Relaxed structures from a DFT study of a vacancy on an inner site of N in free-standing monolayer WSi2N4

They can include metastable forms and reference structures, such as a clean host or a free molecule. Learned potentials proposed many of the starting structures, and made any amorphous part.

A slab (N143Si72W36, net moment 1 μB), relaxed in HSE06:
251
Lattice="17.3367 0 0 -8.6683 15.014 0 0 0 23" pbc="T T F"
N 1.448 0.832 7.701
N 4.335 0.834 7.726
N 7.224 0.835 7.731
N 10.113 0.835 7.731
N 13.001 0.834 7.726
N 15.888 0.832 7.701
N 0 3.34 7.701
N 2.891 3.338 7.72
N 5.779 3.337 7.731
N 8.668 3.337 7.732
N 11.558 3.337 7.731
N 14.445 3.337 7.72
N -1.445 5.84 7.726
N 1.445 5.84 7.726
N 4.335 5.839 7.731
N 7.224 5.839 7.732
N 10.113 5.839 7.732
N 13.002 5.839 7.731
N -2.89 8.341 7.731
N 0 8.341 7.73
N 2.89 8.341 7.731
N 5.779 8.341 7.732
N 8.668 8.341 7.732
N 11.557 8.341 7.732
N -4.335 10.843 7.731
N -1.445 10.843 7.73
N 1.445 10.843 7.73
N 4.335 10.843 7.731
N 7.224 10.843 7.731
N 10.112 10.843 7.731
N -5.778 13.345 7.726
N -2.89 13.346 7.73
N 0 13.346 7.73
N 2.89 13.346 7.73
N 5.778 13.345 7.726
N 8.668 13.344 7.72
Si 0 1.668 8.186
Si 2.888 1.668 8.206
Si 5.779 1.669 8.224
Si 8.668 1.669 8.225
Si 11.558 1.669 8.224
Si 14.449 1.668 8.207
Si -1.443 4.17 8.206
Si 1.443 4.17 8.206
Si 4.334 4.171 8.223
Si 7.223 4.171 8.225
Si 10.113 4.171 8.226
Si 13.003 4.17 8.224
Si -2.89 6.672 8.224
Si 0 6.672 8.222
Si 2.89 6.672 8.224
Si 5.779 6.673 8.225
Si 8.668 6.673 8.225
Si 11.557 6.673 8.225
Si -4.335 9.175 8.224
Si -1.445 9.175 8.223
Si 1.445 9.175 8.223
Si 4.335 9.175 8.224
Si 7.224 9.175 8.225
Si 10.113 9.175 8.225
Si -5.78 11.678 8.223
Si -2.89 11.678 8.223
Si 0 11.678 8.223
Si 2.89 11.678 8.223
Si 5.779 11.678 8.224
Si 8.668 11.678 8.223
Si -7.224 14.182 8.206
Si -4.335 14.18 8.222
Si -1.445 14.18 8.223
Si 1.445 14.18 8.224
Si 4.335 14.18 8.223
Si 7.224 14.182 8.206
N 0 1.669 9.912
N 2.876 1.676 9.942
N 14.46 1.676 9.943
N -1.445 4.155 9.942
N 1.444 4.155 9.942
N -7.237 14.188 9.942
N 7.237 14.188 9.942
N 5.774 1.67 9.957
N 8.668 1.669 9.958
N 11.563 1.669 9.958
N 4.33 4.168 9.958
N 7.222 4.171 9.959
N 10.115 4.171 9.959
N 13.007 4.168 9.958
N -2.888 6.668 9.957
N 0 6.665 9.955
N 2.888 6.668 9.957
N 5.778 6.671 9.959
N 8.668 6.673 9.959
N 11.559 6.671 9.959
N -4.335 9.175 9.958
N -1.445 9.173 9.956
N 1.445 9.173 9.957
N 4.335 9.175 9.958
N 7.224 9.177 9.959
N 10.112 9.177 9.959
N -5.782 11.681 9.957
N -2.891 11.679 9.956
N 0 11.678 9.956
N 2.891 11.679 9.957
N 5.782 11.682 9.957
N 8.668 11.683 9.958
N -4.341 14.184 9.956
N -1.446 14.181 9.957
N 1.446 14.181 9.957
N 4.341 14.184 9.956
W 0 0.027 11.167
W 2.873 0.009 11.194
W 5.774 0.002 11.197
W 8.668 0.001 11.198
W 11.563 0.002 11.197
W 14.463 0.01 11.194
W -1.422 2.489 11.167
W 1.421 2.489 11.167
W 4.324 2.502 11.2
W 7.221 2.502 11.199
W 10.116 2.502 11.2
W 13.013 2.502 11.2
W -2.884 4.996 11.2
W 0 4.986 11.194
W 2.884 4.996 11.2
W 5.775 5.003 11.201
W 8.668 5.004 11.201
W 11.561 5.003 11.201
W -4.333 7.505 11.199
W -1.444 7.502 11.196
W 1.444 7.502 11.197
W 4.332 7.505 11.199
W 7.223 7.507 11.201
W 10.113 7.507 11.201
W -5.78 10.012 11.199
W -2.89 10.009 11.198
W 0 10.008 11.198
W 2.89 10.009 11.198
W 5.78 10.012 11.199
W 8.668 10.014 11.201
W -7.229 12.521 11.199
W -4.338 12.515 11.196
W -1.446 12.513 11.198
W 1.446 12.513 11.198
W 4.338 12.515 11.197
W 7.228 12.521 11.2
N 2.842 1.667 12.437
N 5.774 1.668 12.438
N 8.668 1.668 12.44
N 11.563 1.668 12.439
N 14.494 1.667 12.438
N -1.42 4.131 12.437
N 1.42 4.131 12.437
N 4.327 4.167 12.443
N 7.221 4.169 12.442
N 10.115 4.169 12.442
N 13.009 4.167 12.444
N -2.887 6.669 12.438
N 0 6.662 12.433
N 2.887 6.669 12.438
N 5.777 6.672 12.442
N 8.668 6.673 12.443
N 11.56 6.672 12.442
N -4.334 9.175 12.44
N -1.444 9.172 12.438
N 1.444 9.172 12.438
N 4.334 9.175 12.44
N 7.223 9.178 12.442
N 10.113 9.178 12.442
N -5.781 11.682 12.438
N -2.892 11.679 12.438
N 0 11.678 12.438
N 2.892 11.679 12.438
N 5.781 11.682 12.438
N 8.668 11.686 12.443
N -7.246 14.221 12.436
N -4.344 14.185 12.433
N -1.447 14.181 12.438
N 1.447 14.181 12.439
N 4.343 14.185 12.434
N 7.247 14.221 12.437
Si 2.859 1.669 14.172
Si 5.771 1.668 14.172
Si 8.668 1.668 14.175
Si 11.565 1.668 14.172
Si 14.477 1.669 14.173
Si -1.43 4.144 14.172
Si 1.43 4.144 14.172
Si 4.328 4.167 14.178
Si 7.222 4.17 14.176
Si 10.115 4.169 14.176
Si 13.008 4.167 14.178
Si -2.886 6.666 14.171
Si 0 6.662 14.168
Si 2.886 6.666 14.171
Si 5.777 6.672 14.176
Si 8.668 6.673 14.177
Si 11.56 6.672 14.176
Si -4.334 9.175 14.174
Si -1.445 9.172 14.172
Si 1.444 9.172 14.172
Si 4.334 9.175 14.174
Si 7.224 9.177 14.176
Si 10.113 9.177 14.176
Si -5.783 11.684 14.171
Si -2.892 11.679 14.172
Si 0 11.678 14.172
Si 2.892 11.679 14.172
Si 5.783 11.684 14.172
Si 8.668 11.684 14.177
Si -7.239 14.206 14.171
Si -4.343 14.185 14.168
Si -1.448 14.181 14.172
Si 1.448 14.181 14.173
Si 4.343 14.185 14.169
Si 7.239 14.206 14.172
N 1.445 0.834 14.732
N 4.321 0.84 14.652
N 7.22 0.836 14.665
N 10.116 0.836 14.665
N 13.015 0.84 14.653
N 15.891 0.834 14.734
N 0 3.337 14.732
N 2.882 3.332 14.67
N 5.775 3.336 14.668
N 8.668 3.336 14.668
N 11.561 3.336 14.668
N 14.454 3.332 14.671
N -1.444 5.825 14.652
N 1.444 5.825 14.652
N 4.332 5.836 14.668
N 7.223 5.838 14.669
N 10.114 5.838 14.669
N 13.005 5.836 14.668
N -2.889 8.337 14.665
N 0 8.334 14.662
N 2.889 8.337 14.665
N 5.779 8.341 14.668
N 8.668 8.342 14.668
N 11.558 8.341 14.668
N -4.337 10.846 14.665
N -1.446 10.843 14.664
N 1.446 10.843 14.664
N 4.337 10.846 14.665
N 7.225 10.847 14.667
N 10.112 10.847 14.667
N -2.896 13.349 14.662
N 0 13.347 14.664
N 2.896 13.349 14.662
N -5.791 13.354 14.651
N 5.79 13.354 14.653
N 8.668 13.354 14.669
Si 0 1.668 15.299

A slab (N143Si72W36, net moment 1 μB), relaxed in HSE06:
251
Lattice="17.3367 0 0 -8.6683 15.014 0 0 0 23" pbc="T T F"
N 1.445 0.838 8.036
N 4.34 0.834 8.02
N 7.229 0.834 8.026
N 10.118 0.835 8.032
N 13.009 0.837 8.041
N 15.899 0.838 8.043
N 0.003 3.335 8.037
N 2.894 3.339 8.022
N 5.784 3.337 8.023
N 8.672 3.337 8.029
N 11.561 3.337 8.033
N 14.451 3.337 8.036
N -1.443 5.836 8.036
N 1.447 5.844 8.02
N 4.337 5.843 8.023
N 7.226 5.841 8.028
N 10.115 5.839 8.031
N 13.004 5.838 8.033
N -2.889 8.341 8.032
N 0.001 8.342 8.032
N 2.892 8.347 8.026
N 5.781 8.345 8.029
N 8.67 8.343 8.031
N 11.559 8.342 8.032
N -4.334 10.845 8.032
N -1.444 10.844 8.032
N 1.447 10.846 8.031
N 4.337 10.848 8.032
N 7.225 10.847 8.033
N 10.113 10.846 8.033
N -5.78 13.349 8.036
N -2.888 13.346 8.032
N 0.003 13.347 8.031
N 2.894 13.349 8.035
N 8.671 13.349 8.036
N 5.784 13.351 8.041
Si 2.895 1.67 8.515
Si 5.784 1.668 8.516
Si 8.672 1.669 8.522
Si 11.561 1.67 8.528
Si 14.454 1.671 8.528
Si -1.439 4.168 8.532
Si 1.449 4.175 8.515
Si 4.339 4.173 8.515
Si 7.227 4.172 8.52
Si 10.116 4.171 8.524
Si 13.006 4.171 8.527
Si -2.887 6.672 8.526
Si 0.003 6.673 8.524
Si 2.892 6.677 8.516
Si 5.781 6.676 8.52
Si 8.67 6.674 8.523
Si 11.559 6.673 8.525
Si -4.333 9.176 8.525
Si -1.444 9.175 8.525
Si 1.446 9.177 8.523
Si 4.336 9.179 8.522
Si 7.225 9.178 8.524
Si 10.114 9.177 8.525
Si -5.779 11.68 8.526
Si -2.889 11.679 8.525
Si 0.001 11.678 8.525
Si 2.892 11.68 8.526
Si 5.782 11.68 8.528
Si 8.67 11.681 8.527
Si -7.223 14.186 8.532
Si -4.333 14.183 8.524
Si -1.442 14.181 8.523
Si 1.448 14.181 8.526
Si 4.338 14.182 8.532
Si 7.229 14.185 8.529
Si 0.006 1.672 8.55
N 2.908 1.658 10.244
N 5.788 1.666 10.25
N 1.445 4.191 10.244
N 4.342 4.175 10.247
N 2.892 6.682 10.25
N 0.007 1.673 10.286
N 8.672 1.668 10.256
N 11.56 1.667 10.262
N 14.46 1.678 10.267
N -1.441 4.154 10.265
N 7.229 4.172 10.254
N 10.116 4.17 10.258
N 13.006 4.168 10.261
N -2.888 6.67 10.259
N 0 6.668 10.258
N 5.782 6.677 10.254
N 8.671 6.675 10.257
N 11.559 6.673 10.258
N -4.334 9.175 10.259
N -1.445 9.174 10.258
N 1.445 9.177 10.256
N 4.335 9.179 10.256
N 7.225 9.178 10.258
N 10.113 9.177 10.258
N -5.781 11.681 10.259
N -2.891 11.678 10.258
N 0 11.678 10.258
N 2.89 11.679 10.259
N 5.778 11.68 10.262
N 8.667 11.682 10.261
N -7.236 14.192 10.265
N -4.338 14.182 10.258
N -1.444 14.179 10.257
N 1.447 14.18 10.259
N 4.338 14.183 10.265
N 7.238 14.187 10.267
W 2.882 0.008 11.498
W 5.779 0.001 11.497
W 8.669 0 11.5
W 11.558 0 11.504
W 14.452 0.003 11.512
W 17.312 0.015 11.531
W 1.479 2.522 11.481
W 4.346 2.504 11.487
W 7.227 2.503 11.496
W 10.114 2.502 11.501
W 13.002 2.501 11.506
W 15.891 2.474 11.531
W -2.888 5 11.5
W 0.003 4.994 11.498
W 2.897 5.014 11.487
W 5.784 5.007 11.493
W 8.671 5.006 11.498
W 11.559 5.004 11.501
W -4.333 7.506 11.501
W -1.444 7.504 11.499
W 1.445 7.507 11.497
W 4.336 7.51 11.496
W 7.225 7.509 11.498
W 10.114 7.508 11.5
W -5.779 10.011 11.501
W -2.89 10.009 11.5
W -0.001 10.009 11.499
W 2.889 10.01 11.5
W 5.779 10.01 11.501
W 8.669 10.011 11.501
W -7.227 12.516 11.5
W -4.336 12.514 11.5
W -1.446 12.512 11.5
W 1.444 12.512 11.501
W 4.334 12.512 11.504
W 7.222 12.512 11.506
N 2.909 1.681 12.722
N 5.782 1.669 12.737
N 8.668 1.668 12.741
N 11.555 1.667 12.746
N -1.454 4.164 12.735
N 1.466 4.181 12.722
N 4.34 4.174 12.731
N 7.225 4.171 12.738
N 10.113 4.171 12.742
N 13.002 4.171 12.745
N -2.888 6.67 12.741
N 0 6.667 12.738
N 2.891 6.675 12.737
N 5.78 6.674 12.738
N 8.669 6.674 12.741
N 11.558 6.673 12.742
N -4.334 9.175 12.742
N -1.445 9.173 12.741
N 1.444 9.174 12.741
N 4.334 9.175 12.741
N 7.224 9.176 12.742
N 10.113 9.176 12.742
N -5.781 11.68 12.742
N -2.891 11.678 12.741
N -0.001 11.677 12.742
N 2.888 11.677 12.744
N 5.776 11.676 12.746
N 8.668 11.677 12.745
N -7.234 14.176 12.735
N -4.339 14.184 12.739
N -1.446 14.18 12.741
N 1.443 14.179 12.744
N 4.334 14.18 12.749
N 14.432 1.667 12.753
N 7.215 14.168 12.753
Si -0.025 1.654 14.209
Si 2.877 1.673 14.449
Si 1.442 4.157 14.449
Si 5.77 1.668 14.472
Si 8.663 1.667 14.475
Si 11.555 1.666 14.481
Si 14.445 1.663 14.487
Si -1.45 4.16 14.465
Si 4.331 4.169 14.465
Si 7.221 4.169 14.472
Si 10.11 4.17 14.476
Si 12.999 4.169 14.479
Si -2.89 6.668 14.476
Si -0.001 6.664 14.471
Si 2.885 6.666 14.471
Si 5.776 6.671 14.472
Si 8.666 6.672 14.474
Si 11.556 6.672 14.476
Si -4.336 9.174 14.476
Si -1.446 9.172 14.475
Si 1.442 9.17 14.474
Si 4.331 9.171 14.475
Si 7.221 9.173 14.476
Si 10.112 9.175 14.476
Si -5.784 11.68 14.476
Si -2.893 11.678 14.475
Si -0.004 11.675 14.475
Si 2.885 11.675 14.478
Si 5.776 11.676 14.481
Si 8.665 11.676 14.479
Si -7.235 14.181 14.465
Si -4.342 14.184 14.472
Si -1.45 14.179 14.474
Si 1.44 14.178 14.478
Si 4.33 14.178 14.483
Si 7.218 14.181 14.488
N 15.907 0.843 14.924
N 1.404 0.851 14.865
N -0.005 3.292 14.864
N 4.32 0.837 14.963
N 7.217 0.834 14.967
N 10.108 0.832 14.97
N 12.998 0.831 14.98
N 2.886 3.335 14.954
N 5.775 3.336 14.963
N 8.665 3.336 14.967
N 11.554 3.335 14.971
N 14.442 3.333 14.971
N -1.445 5.827 14.966
N 1.44 5.825 14.963
N 4.332 5.836 14.963
N 7.221 5.838 14.966
N 10.111 5.838 14.968
N 13.001 5.837 14.97
N -2.891 8.337 14.968
N -0.003 8.334 14.966
N 2.886 8.335 14.967
N 5.776 8.339 14.967
N 8.667 8.34 14.968
N 11.556 8.34 14.969
N -4.338 10.844 14.968
N -1.449 10.841 14.968
N 1.441 10.839 14.969
N 4.33 10.84 14.97
N 7.221 10.841 14.971
N 10.111 10.843 14.97
N -2.897 13.347 14.966
N -0.005 13.344 14.969
N 2.884 13.343 14.972
N 5.774 13.344 14.98
N 8.663 13.343 14.971
N -5.789 13.352 14.966

A slab (N143Si72W36, charge -1, net moment 2 μB), relaxed in r2SCAN+rVV10:
251
Lattice="17.354 0 0 -8.677 15.029 0 0 0 23" pbc="T T F"
N 1.44 0.839 8.045
N 4.336 0.836 8.019
N 7.231 0.834 8.014
N 10.123 0.834 8.014
N 13.018 0.836 8.02
N 15.914 0.839 8.045
N 0 3.332 8.045
N 2.891 3.339 8.024
N 5.784 3.339 8.014
N 8.677 3.339 8.014
N 11.569 3.339 8.014
N 14.463 3.339 8.025
N -1.446 5.842 8.02
N 1.445 5.842 8.019
N 4.338 5.845 8.014
N 7.23 5.844 8.014
N 10.123 5.844 8.014
N 13.016 5.845 8.014
N -2.892 8.35 8.014
N 0 8.348 8.018
N 2.891 8.35 8.014
N 5.784 8.35 8.014
N 8.677 8.35 8.014
N 11.57 8.35 8.014
N -4.338 10.855 8.014
N -1.446 10.854 8.016
N 1.446 10.854 8.016
N 4.337 10.855 8.014
N 7.23 10.855 8.014
N 10.123 10.855 8.014
N -5.787 13.361 8.019
N -2.894 13.36 8.018
N 0 13.359 8.016
N 2.893 13.36 8.018
N 5.786 13.361 8.019
N 8.677 13.361 8.025
Si 2.889 1.67 8.533
Si 5.783 1.669 8.515
Si 8.677 1.669 8.514
Si 11.571 1.669 8.515
Si 14.465 1.67 8.533
Si -1.445 4.172 8.533
Si 1.444 4.172 8.533
Si 4.337 4.174 8.516
Si 7.23 4.174 8.513
Si 10.124 4.174 8.514
Si 13.017 4.174 8.516
Si -2.891 6.679 8.515
Si 0 6.676 8.52
Si 2.89 6.679 8.515
Si 5.783 6.679 8.513
Si 8.677 6.679 8.513
Si 11.57 6.679 8.514
Si -4.338 9.185 8.514
Si -1.446 9.184 8.516
Si 1.445 9.184 8.516
Si 4.337 9.185 8.514
Si 7.23 9.185 8.513
Si 10.123 9.185 8.513
Si -5.785 11.691 8.515
Si -2.893 11.69 8.516
Si 0 11.689 8.516
Si 2.892 11.69 8.516
Si 5.784 11.691 8.515
Si 8.677 11.691 8.516
Si -7.233 14.197 8.533
Si -4.341 14.196 8.52
Si -1.447 14.194 8.516
Si 1.447 14.194 8.516
Si 4.341 14.196 8.521
Si 7.232 14.197 8.533
Si 0 1.67 8.581
N 5.79 1.667 10.245
N 8.677 1.668 10.246
N 11.564 1.667 10.246
N 4.342 4.177 10.245
N 7.232 4.174 10.245
N 10.121 4.174 10.245
N 13.012 4.177 10.245
N -2.893 6.685 10.246
N 2.892 6.686 10.245
N 5.785 6.681 10.244
N 8.677 6.679 10.244
N 11.569 6.681 10.245
N -4.337 9.185 10.245
N -1.446 9.186 10.247
N 1.445 9.186 10.247
N 4.337 9.185 10.245
N 7.229 9.183 10.245
N 10.124 9.183 10.245
N -5.78 11.686 10.245
N -2.891 11.689 10.247
N 0 11.689 10.248
N 2.89 11.689 10.247
N 5.779 11.686 10.245
N 8.677 11.685 10.245
N -1.445 14.193 10.247
N 1.445 14.193 10.248
N 0 1.67 10.315
N 2.896 1.663 10.258
N 14.458 1.663 10.258
N -1.442 4.181 10.258
N 1.441 4.182 10.258
N 0 6.679 10.252
N -7.223 14.195 10.258
N -4.339 14.194 10.252
N 4.338 14.194 10.252
N 7.222 14.195 10.258
W 2.891 0.001 11.507
W 5.786 -0.001 11.5
W 8.677 -0.001 11.499
W 11.568 -0.001 11.5
W 14.463 0.001 11.507
W 1.459 2.512 11.544
W 4.346 2.505 11.495
W 7.233 2.504 11.497
W 10.121 2.504 11.497
W 13.008 2.505 11.495
W 15.895 2.512 11.545
W -2.897 5.016 11.495
W 0 5.008 11.507
W 2.897 5.016 11.495
W 5.787 5.011 11.495
W 8.677 5.01 11.496
W 11.567 5.011 11.496
W -4.339 7.516 11.497
W -1.446 7.516 11.5
W 1.445 7.516 11.5
W 4.339 7.517 11.497
W 7.231 7.514 11.495
W 10.123 7.514 11.495
W -5.783 10.018 11.497
W -2.892 10.02 11.499
W 0 10.02 11.499
W 2.891 10.02 11.499
W 5.783 10.018 11.497
W 8.677 10.017 11.495
W -7.228 12.517 11.495
W -4.337 12.524 11.5
W -1.446 12.524 11.499
W 1.445 12.524 11.499
W 4.336 12.524 11.5
W 7.227 12.517 11.495
W 8.677 15.014 11.544
N 2.931 1.677 12.745
N 5.789 1.669 12.749
N 8.677 1.669 12.749
N 11.564 1.669 12.75
N 14.422 1.676 12.746
N -1.472 4.206 12.746
N 1.472 4.205 12.745
N 4.345 4.179 12.745
N 7.232 4.175 12.747
N 10.121 4.175 12.747
N 13.009 4.179 12.746
N -2.895 6.684 12.749
N 2.894 6.684 12.749
N 5.786 6.681 12.747
N 8.677 6.68 12.746
N 11.568 6.681 12.747
N -4.338 9.185 12.749
N 4.338 9.185 12.749
N 7.23 9.183 12.747
N 10.123 9.183 12.747
N -5.782 11.685 12.749
N 5.781 11.685 12.749
N 8.677 11.681 12.745
N -7.217 14.156 12.745
N 7.217 14.156 12.746
N 0 6.683 12.753
N -1.446 9.186 12.751
N 1.445 9.186 12.751
N -2.891 11.689 12.751
N 0 11.689 12.751
N 2.89 11.689 12.751
N -4.336 14.193 12.753
N -1.445 14.193 12.751
N 1.445 14.193 12.751
N 4.336 14.192 12.754
Si -0.002 1.67 13.981
Si 2.871 1.669 14.474
Si 5.776 1.668 14.484
Si 8.677 1.669 14.482
Si 11.577 1.668 14.484
Si 14.481 1.669 14.474
Si -1.436 4.157 14.474
Si 1.435 4.158 14.474
Si 4.333 4.172 14.479
Si 7.229 4.173 14.479
Si 10.124 4.173 14.479
Si 13.02 4.172 14.479
Si -2.887 6.673 14.484
Si 0 6.671 14.487
Si 2.887 6.673 14.484
Si 5.782 6.679 14.479
Si 8.677 6.679 14.478
Si 11.571 6.679 14.479
Si -4.338 9.185 14.482
Si -1.446 9.182 14.484
Si 1.445 9.182 14.484
Si 4.337 9.185 14.482
Si 7.23 9.186 14.479
Si 10.123 9.186 14.479
Si -5.788 11.697 14.484
Si -2.894 11.691 14.484
Si 0 11.689 14.484
Si 2.893 11.691 14.484
Si 5.787 11.697 14.484
Si 8.677 11.695 14.479
Si -7.241 14.212 14.474
Si -4.346 14.198 14.487
Si -1.449 14.194 14.484
Si 1.448 14.194 14.484
Si 4.345 14.198 14.487
Si 7.24 14.212 14.474
N 1.403 0.86 14.854
N 15.949 0.859 14.856
N 0 3.291 14.855
N 4.331 0.837 14.986
N 7.229 0.835 14.98
N 10.124 0.835 14.98
N 13.021 0.837 14.986
N 2.893 3.341 14.974
N 5.784 3.34 14.978
N 8.677 3.34 14.978
N 11.569 3.34 14.978
N 14.46 3.34 14.974
N -1.445 5.838 14.986
N 1.444 5.838 14.986
N 4.339 5.844 14.978
N 7.231 5.845 14.977
N 10.123 5.845 14.977
N 13.015 5.844 14.978
N -2.892 8.348 14.98
N 0 8.348 14.982
N 2.892 8.348 14.98
N 5.784 8.349 14.978
N 8.677 8.349 14.976
N 11.569 8.349 14.978
N -4.34 10.855 14.98
N -1.447 10.854 14.981
N 1.446 10.854 14.982
N 4.339 10.855 14.98
N 7.231 10.854 14.977
N 10.122 10.854 14.977
N -5.79 13.364 14.986
N -2.894 13.36 14.982
N 0 13.359 14.982
N 2.893 13.36 14.982
N 5.789 13.364 14.986
N 8.676 13.358 14.974

A slab (N143Si72W36, charge -1), relaxed in r2SCAN+rVV10:
251
Lattice="17.354 0 0 -8.677 15.029 0 0 0 23" pbc="T T F"
N 1.449 0.834 7.509
N 4.339 0.835 7.532
N 7.23 0.836 7.534
N 10.124 0.836 7.534
N 13.015 0.835 7.532
N 15.905 0.834 7.509
N 0 3.343 7.509
N 2.893 3.34 7.526
N 5.784 3.34 7.534
N 8.677 3.34 7.534
N 11.57 3.34 7.534
N 14.461 3.34 7.526
N -1.447 5.845 7.532
N 1.446 5.845 7.532
N 4.338 5.844 7.534
N 7.231 5.845 7.533
N 10.123 5.845 7.533
N 13.015 5.844 7.534
N -2.893 8.349 7.534
N 0 8.348 7.535
N 2.893 8.349 7.534
N 5.785 8.349 7.534
N 8.677 8.35 7.533
N 11.569 8.349 7.534
N -4.339 10.855 7.534
N -1.447 10.854 7.534
N 1.446 10.854 7.534
N 4.339 10.855 7.534
N 7.231 10.855 7.534
N 10.123 10.855 7.534
N -5.785 13.359 7.532
N -2.893 13.36 7.535
N 0 13.36 7.534
N 2.893 13.36 7.535
N 5.784 13.359 7.532
N 8.677 13.358 7.526
Si 0 1.67 8.006
Si 2.889 1.669 8.023
Si 5.783 1.67 8.035
Si 8.677 1.67 8.034
Si 11.57 1.67 8.035
Si 14.465 1.669 8.023
Si -1.444 4.173 8.023
Si 1.444 4.173 8.023
Si 4.337 4.174 8.035
Si 7.23 4.175 8.034
Si 10.124 4.175 8.034
Si 13.017 4.174 8.035
Si -2.892 6.678 8.035
Si 0 6.678 8.036
Si 2.892 6.678 8.035
Si 5.784 6.679 8.034
Si 8.677 6.68 8.033
Si 11.57 6.679 8.034
Si -4.339 9.184 8.034
Si -1.446 9.184 8.034
Si 1.446 9.184 8.034
Si 4.339 9.184 8.034
Si 7.231 9.185 8.034
Si 10.123 9.185 8.034
Si -5.786 11.69 8.035
Si -2.893 11.69 8.034
Si 0 11.689 8.034
Si 2.893 11.69 8.034
Si 5.786 11.69 8.035
Si 8.677 11.691 8.035
Si -7.232 14.197 8.023
Si -4.34 14.195 8.036
Si -1.447 14.195 8.034
Si 1.447 14.195 8.034
Si 4.34 14.195 8.036
Si 7.232 14.197 8.023
N 0 1.67 9.728
N 2.878 1.677 9.755
N 5.779 1.671 9.765
N 8.677 1.67 9.764
N 11.574 1.671 9.765
N 14.476 1.677 9.755
N -1.445 4.159 9.755
N 1.445 4.159 9.755
N 4.334 4.172 9.766
N 7.229 4.175 9.764
N 10.125 4.175 9.764
N 13.02 4.172 9.766
N -2.89 6.675 9.765
N 0 6.672 9.766
N 2.89 6.675 9.765
N 5.784 6.678 9.764
N 8.677 6.68 9.764
N 11.57 6.678 9.764
N -4.339 9.184 9.764
N -1.446 9.183 9.765
N 1.446 9.183 9.765
N 4.338 9.184 9.764
N 7.231 9.186 9.764
N 10.122 9.186 9.764
N -5.788 11.694 9.765
N -2.894 11.69 9.765
N 0 11.689 9.764
N 2.894 11.69 9.765
N 5.788 11.694 9.765
N 8.677 11.695 9.766
N -7.244 14.204 9.755
N -4.346 14.198 9.766
N -1.448 14.195 9.765
N 1.448 14.195 9.765
N 4.345 14.198 9.766
N 7.244 14.203 9.755
W 0 0.027 10.994
W 2.875 0.01 11.017
W 5.779 0.002 11.015
W 8.677 0.001 11.015
W 11.575 0.002 11.015
W 14.479 0.01 11.017
W -1.423 2.491 10.994
W 1.422 2.491 10.994
W 4.327 2.505 11.018
W 7.228 2.505 11.015
W 10.126 2.505 11.015
W 13.027 2.505 11.018
W -2.886 5 11.018
W 0 4.989 11.017
W 2.886 5 11.018
W 5.78 5.007 11.016
W 8.677 5.009 11.015
W 11.573 5.007 11.016
W -4.337 7.512 11.014
W -1.445 7.509 11.015
W 1.445 7.509 11.015
W 4.337 7.512 11.015
W 7.23 7.515 11.015
W 10.124 7.515 11.015
W -5.786 10.022 11.014
W -2.893 10.019 11.015
W 0 10.018 11.015
W 2.893 10.019 11.015
W 5.786 10.022 11.015
W 8.677 10.024 11.016
W -7.236 12.534 11.018
W -4.343 12.528 11.015
W -1.448 12.525 11.015
W 1.447 12.525 11.015
W 4.343 12.528 11.015
W 7.236 12.534 11.018
N 2.85 1.67 12.266
N 5.781 1.671 12.263
N 8.677 1.671 12.264
N 11.572 1.671 12.263
N 14.504 1.67 12.266
N -1.425 4.138 12.266
N 1.425 4.138 12.266
N 4.333 4.172 12.268
N 7.229 4.174 12.265
N 10.124 4.174 12.265
N 13.021 4.172 12.268
N -2.892 6.676 12.263
N 0 6.67 12.261
N 2.891 6.676 12.263
N 5.783 6.679 12.265
N 8.677 6.68 12.265
N 11.571 6.679 12.265
N -4.339 9.184 12.264
N -1.446 9.182 12.264
N 1.446 9.182 12.264
N 4.339 9.184 12.264
N 7.231 9.186 12.265
N 10.123 9.186 12.265
N -5.787 11.692 12.262
N -2.895 11.691 12.264
N 0 11.689 12.264
N 2.894 11.691 12.264
N 5.787 11.692 12.263
N 8.677 11.696 12.268
N -7.252 14.231 12.266
N -4.347 14.199 12.261
N -1.448 14.195 12.264
N 1.448 14.195 12.264
N 4.346 14.199 12.261
N 7.252 14.231 12.266
Si 2.831 1.657 14.018
Si 5.771 1.669 13.998
Si 8.677 1.67 13.999
Si 11.583 1.669 13.998
Si 14.523 1.657 14.019
Si -1.405 4.128 14.018
Si 1.405 4.128 14.019
Si 4.321 4.165 14.005
Si 7.226 4.173 14
Si 10.128 4.173 14
Si 13.033 4.165 14.005
Si -2.885 6.668 13.998
Si 0 6.661 14
Si 2.885 6.668 13.998
Si 5.78 6.677 14
Si 8.677 6.68 13.999
Si 11.573 6.677 14
Si -4.338 9.185 13.999
Si -1.446 9.179 13.999
Si 1.446 9.179 13.999
Si 4.338 9.185 13.999
Si 7.231 9.19 13.999
Si 10.123 9.19 13.999
Si -5.791 11.702 13.998
Si -2.897 11.693 13.999
Si 0 11.689 13.998
Si 2.897 11.693 13.999
Si 5.791 11.702 13.998
Si 8.677 11.709 14.005
Si -4.355 14.204 14
Si -1.451 14.197 13.999
Si 1.451 14.197 13.999
Si 4.355 14.204 14
Si -7.251 14.253 14.018
Si 7.25 14.253 14.018
N 4.33 0.842 14.479
N 7.228 0.838 14.491
N 10.126 0.838 14.491
N 13.023 0.842 14.479
N 2.884 3.335 14.497
N 5.781 3.34 14.493
N 8.677 3.341 14.493
N 11.573 3.34 14.493
N 14.47 3.335 14.497
N -1.449 5.834 14.479
N 1.448 5.834 14.479
N 4.337 5.841 14.493
N 7.23 5.844 14.494
N 10.124 5.844 14.494
N 13.017 5.841 14.493
N -2.893 8.346 14.491
N 0 8.343 14.49
N 2.893 8.346 14.491
N 5.785 8.349 14.493
N 11.568 8.349 14.493
N 8.677 8.35 14.494
N -4.342 10.856 14.491
N -1.448 10.854 14.492
N 1.448 10.854 14.492
N 4.342 10.856 14.491
N 7.233 10.858 14.493
N 10.121 10.857 14.493
N -5.795 13.363 14.479
N -2.898 13.363 14.49
N 0 13.361 14.492
N 2.898 13.363 14.49
N 5.795 13.363 14.479
N 8.677 13.369 14.496
N 1.45 0.833 14.577
N 15.904 0.833 14.577
N 0 3.344 14.577
Si 0 1.67 15.491
